Relaxed structures: R-3m KErS2(10-14) on C2/c Ta2O5(100)

3 cells of KErS2(10-14) on 4 of Ta2O5(100), with [12-3-1] along [010]; the film is strained by +3.3% and +0.6% in the plane and −0.6% along its normal. The learned potential PET-MAD placed the film on the substrate, for up to three pairs of terminations. DFT then relaxed up to 6 Å on each side of the interface, with the rest of the substrate held and the rest of the film rigid, and the same atoms of each slab alone.

The interface (21 Er, 21 K, 120 O, 42 S and 48 Ta atoms), relaxed in r2SCAN+rVV10:
252
Lattice="-9.6756 0 0 -4.8378 -11.0218 0 0 0 51.2" pbc="T T F"
O -9.824 -8.634 6.761
O -4.986 -8.634 6.761
O -9.538 -5.88 6.763
O -4.701 -5.88 6.763
O -9.824 -3.123 6.761
O -4.986 -3.123 6.761
O -9.538 -0.369 6.763
O -4.7 -0.369 6.763
Ta -10.759 -10.13 7.568
Ta -5.921 -10.13 7.568
O -12.244 -8.903 7.575
O -7.406 -8.903 7.575
Ta -8.602 -7.376 7.57
Ta -3.764 -7.376 7.57
O -11.958 -6.146 7.574
O -7.12 -6.146 7.574
Ta -10.759 -4.619 7.568
Ta -5.921 -4.619 7.568
O -7.406 -3.392 7.575
O -2.568 -3.392 7.575
Ta -8.602 -1.865 7.57
Ta -3.764 -1.865 7.57
O -7.12 -0.635 7.574
O -2.282 -0.635 7.574
O -10.171 -10.036 9.363
O -5.333 -10.036 9.363
O -9.184 -7.285 9.366
O -4.346 -7.285 9.366
O -10.171 -4.525 9.363
O -5.333 -4.525 9.363
O -9.184 -1.774 9.366
O -4.346 -1.774 9.366
O -12.374 -10.913 10.703
O -7.536 -10.913 10.703
O -11.815 -8.158 10.703
O -6.977 -8.158 10.703
O -7.536 -5.402 10.703
O -2.699 -5.402 10.703
O -6.977 -2.647 10.703
O -2.139 -2.647 10.703
Ta -10.869 -9.682 11.097
Ta -6.031 -9.682 11.097
Ta -8.48 -6.927 11.098
Ta -3.643 -6.927 11.098
Ta -10.869 -4.172 11.097
Ta -6.031 -4.172 11.097
Ta -8.48 -1.416 11.098
Ta -3.643 -1.416 11.098
O -9.328 -8.731 11.912
O -4.49 -8.731 11.912
O -10.023 -5.976 11.912
O -5.186 -5.976 11.912
O -9.328 -3.22 11.912
O -4.49 -3.22 11.912
O -5.186 -0.465 11.912
O -0.348 -0.465 11.912
O -11.747 -9.801 13.016
O -6.909 -9.801 13.016
O -12.442 -7.046 13.016
O -7.604 -7.046 13.016
O -6.909 -4.29 13.016
O -2.071 -4.29 13.016
O -7.605 -1.535 13.016
O -2.767 -1.535 13.016
Ta -13.282 -8.834 13.833
Ta -8.444 -8.834 13.833
Ta -10.907 -6.078 13.833
Ta -6.069 -6.078 13.833
Ta -8.444 -3.323 13.833
Ta -3.607 -3.323 13.833
Ta -6.069 -0.568 13.833
Ta -1.231 -0.568 13.833
O -9.402 -10.363 14.218
O -4.565 -10.363 14.218
O -9.949 -7.607 14.218
O -5.111 -7.607 14.218
O -9.402 -4.852 14.218
O -4.565 -4.852 14.218
O -9.949 -2.096 14.218
O -5.111 -2.096 14.218
O -12.554 -8.474 15.564
O -7.717 -8.474 15.564
O -11.635 -5.718 15.564
O -6.797 -5.718 15.564
O -7.717 -2.963 15.564
O -2.879 -2.963 15.564
O -6.797 -0.207 15.564
O -1.959 -0.207 15.564
O -9.949 -9.34 16.909
O -5.111 -9.34 16.909
O -9.402 -6.585 16.909
O -4.565 -6.585 16.909
O -9.949 -3.829 16.909
O -5.111 -3.829 16.909
O -9.402 -1.074 16.909
O -4.565 -1.074 16.909
Ta -10.907 -10.869 17.294
Ta -6.069 -10.869 17.294
Ta -8.444 -8.113 17.294
Ta -3.607 -8.113 17.294
Ta -10.907 -5.358 17.294
Ta -6.069 -5.358 17.294
Ta -8.444 -2.603 17.294
Ta -3.607 -2.603 17.294
O -12.442 -9.902 18.111
O -7.604 -9.902 18.111
O -11.747 -7.146 18.111
O -6.909 -7.146 18.111
O -7.604 -4.391 18.111
O -2.767 -4.391 18.111
O -6.909 -1.635 18.111
O -2.071 -1.635 18.111
O -10.032 -10.954 19.206
O -5.176 -10.983 19.219
O -9.337 -8.236 19.224
O -4.479 -8.192 19.249
O -10.02 -5.471 19.194
O -9.314 -2.685 19.218
O -4.488 -2.728 19.211
O -5.183 -5.459 19.278
Ta -6.04 -1.758 19.931
Ta -13.316 -10.017 19.986
Ta -10.884 -7.281 19.984
Ta -8.475 -4.513 19.966
Ta -8.507 -9.972 20.141
Ta -3.636 -4.5 20.079
Ta -1.2 -1.719 20.058
Ta -5.985 -7.227 20.198
O -11.8 -8.808 20.445
O -6.999 -8.752 20.442
O -7.526 -6.013 20.432
O -2.684 -6.043 20.435
O -6.97 -3.278 20.422
O -2.122 -3.267 20.377
O -7.559 -0.527 20.444
O -2.672 -0.495 20.42
O -5.217 -1.27 21.573
O -4.451 -9.625 21.681
O -10.052 -6.911 21.674
O -9.298 -4.179 21.662
O -9.124 -9.675 21.883
O -4.143 -4.127 21.861
O -10.281 -1.491 21.887
O -5.474 -6.92 21.985
O -7.527 -2.453 23.134
O -12.336 -7.857 23.236
Ta -6.046 -1.283 23.232
O -7.264 -10.968 23.325
O -11.797 -5.127 23.311
O -12.12 -10.731 23.449
Ta -13.418 -9.393 23.392
Ta -10.736 -6.744 23.39
Ta -8.617 -4.041 23.384
O -7.003 -5.108 23.628
O -7.452 -8.047 23.655
Ta -3.641 -4 23.72
Ta -1.078 -1.237 23.696
Ta -8.64 -9.678 23.841
Ta -6.123 -6.78 23.93
O -5.097 -2.757 23.871
O -4.852 -10.852 24.348
O -9.98 -8.309 24.279
O -9.433 -5.62 24.252
O -9.696 -2.848 24.337
O -4.978 -0.1 24.293
O -2.528 -2.451 24.411
O -4.961 -8.338 24.483
O -4.451 -5.481 24.561
S -8.002 -10.169 26.29
S -6.58 -6.736 26.415
Er -5.444 -9.396 26.499
K -6.467 -0.02 26.625
K -9.674 -7.302 26.715
K -8.244 -3.734 26.735
S -5.012 -3.068 26.813
Er -2.598 -2.07 26.807
S -12.724 -8.199 26.898
Er -4.144 -5.614 26.857
S -11.357 -4.575 26.919
S -9.734 -0.999 26.979
S -5.66 -9.32 29.306
K -8.794 -10.068 29.541
S -4.102 -5.709 29.529
S -2.499 -1.969 29.494
Er -12.836 -8.286 29.613
K -7.196 -6.441 29.596
Er -9.65 -0.895 29.627
Er -11.261 -4.588 29.651
K -5.617 -2.754 29.721
S -11.932 -10.877 29.788
S -10.313 -7.175 29.803
S -8.743 -3.53 29.802
S -12.859 -8.236 32.34
S -11.246 -4.562 32.34
S -9.634 -0.888 32.34
Er -11.93 -10.898 32.522
K -6.287 -9.062 32.523
Er -10.317 -7.224 32.522
K -4.674 -5.388 32.523
Er -8.704 -3.55 32.522
K -3.061 -1.714 32.523
S -9.388 -9.889 32.706
S -7.775 -6.215 32.706
S -6.163 -2.541 32.706
S -11.937 -10.86 35.236
S -10.325 -7.186 35.236
S -8.712 -3.512 35.236
Er -9.396 -9.848 35.418
K -3.753 -8.012 35.419
Er -7.783 -6.174 35.418
K -2.14 -4.338 35.419
Er -6.17 -2.5 35.418
K -0.527 -0.665 35.419
S -6.854 -8.839 35.602
S -5.241 -5.166 35.602
S -3.629 -1.492 35.602
S -9.403 -9.81 38.132
S -7.791 -6.136 38.132
S -6.178 -2.462 38.132
K -12.507 -10.637 38.314
Er -6.862 -8.798 38.314
K -10.894 -6.963 38.314
Er -5.249 -5.124 38.314
K -9.282 -3.289 38.314
Er -3.636 -1.45 38.314
S -4.32 -7.79 38.498
S -2.707 -4.116 38.498
S -1.095 -0.442 38.498
S -6.846 -8.832 41.096
S -5.233 -5.158 41.096
S -3.62 -1.484 41.096
S -13.034 -10.382 41.325
K -9.908 -9.619 41.256
Er -4.323 -7.758 41.264
S -11.421 -6.708 41.325
K -8.296 -5.945 41.256
Er -2.71 -4.084 41.264
S -9.808 -3.034 41.325
K -6.683 -2.271 41.256
Er -1.098 -0.41 41.264
Er -12.901 -10.444 43.963
S -4.187 -7.821 44.006
Er -11.288 -6.77 43.963
S -2.574 -4.147 44.006
Er -9.676 -3.096 43.963
S -0.962 -0.473 44.006
S -10.484 -9.317 44.325
K -7.344 -8.568 44.31
S -8.872 -5.643 44.325
K -5.732 -4.894 44.31
S -7.259 -1.969 44.325
K -4.119 -1.22 44.31

The strained slab of R-3m KErS2(10-14) alone (21 Er, 21 K and 42 S atoms), relaxed in r2SCAN+rVV10:
84
Lattice="-9.6756 0 0 -4.8378 -11.0218 0 0 0 32" pbc="T T F"
K -9.758 -7.456 7.133
K -8.144 -3.784 7.133
K -6.532 -0.11 7.133
S -8.179 -10.405 7.156
S -6.567 -6.731 7.156
S -4.954 -3.057 7.157
Er -5.789 -9.268 7.54
S -12.92 -8.205 7.476
Er -4.176 -5.595 7.54
S -11.307 -4.531 7.476
Er -2.564 -1.921 7.54
S -9.695 -0.857 7.476
S -5.656 -9.333 10.128
S -4.044 -5.659 10.128
S -2.431 -1.985 10.128
K -8.813 -10.081 10.197
Er -12.782 -8.271 10.195
K -7.201 -6.405 10.197
Er -11.169 -4.598 10.195
K -5.588 -2.732 10.198
Er -9.556 -0.924 10.195
S -11.899 -10.862 10.361
S -10.287 -7.188 10.361
S -8.674 -3.514 10.361
S -12.806 -8.236 12.924
S -11.193 -4.562 12.924
S -9.581 -0.888 12.924
Er -11.877 -10.898 13.106
K -6.234 -9.063 13.106
Er -10.264 -7.224 13.106
K -4.621 -5.389 13.106
Er -8.652 -3.55 13.106
K -3.009 -1.715 13.106
S -9.335 -9.89 13.289
S -7.723 -6.216 13.289
S -6.11 -2.542 13.289
S -11.885 -10.86 15.82
S -10.272 -7.186 15.82
S -8.659 -3.513 15.82
Er -9.343 -9.849 16.002
K -3.7 -8.013 16.002
Er -7.73 -6.175 16.002
K -2.087 -4.339 16.002
Er -6.118 -2.501 16.002
K -0.475 -0.665 16.002
S -6.801 -8.84 16.185
S -5.189 -5.166 16.185
S -3.576 -1.492 16.185
S -9.351 -9.811 18.716
S -7.738 -6.137 18.716
S -6.125 -2.463 18.716
K -12.454 -10.637 18.898
Er -6.809 -8.799 18.898
K -10.841 -6.963 18.898
Er -5.196 -5.125 18.898
K -9.229 -3.289 18.898
Er -3.584 -1.451 18.898
S -4.267 -7.79 19.081
S -2.655 -4.117 19.081
S -1.042 -0.443 19.081
S -6.793 -8.833 21.68
S -5.18 -5.159 21.68
S -3.567 -1.485 21.68
K -9.856 -9.62 21.84
Er -4.27 -7.758 21.848
K -8.243 -5.946 21.84
Er -2.657 -4.084 21.848
K -6.63 -2.272 21.84
Er -1.045 -0.41 21.848
S -12.981 -10.383 21.908
S -11.368 -6.709 21.908
S -9.756 -3.035 21.908
Er -12.848 -10.444 24.546
Er -11.235 -6.771 24.546
Er -9.623 -3.097 24.546
S -4.134 -7.821 24.589
S -2.521 -4.147 24.589
S -0.909 -0.473 24.589
S -10.432 -9.318 24.908
K -7.292 -8.569 24.894
S -8.819 -5.644 24.908
K -5.679 -4.895 24.894
S -7.206 -1.97 24.908
K -4.066 -1.221 24.894
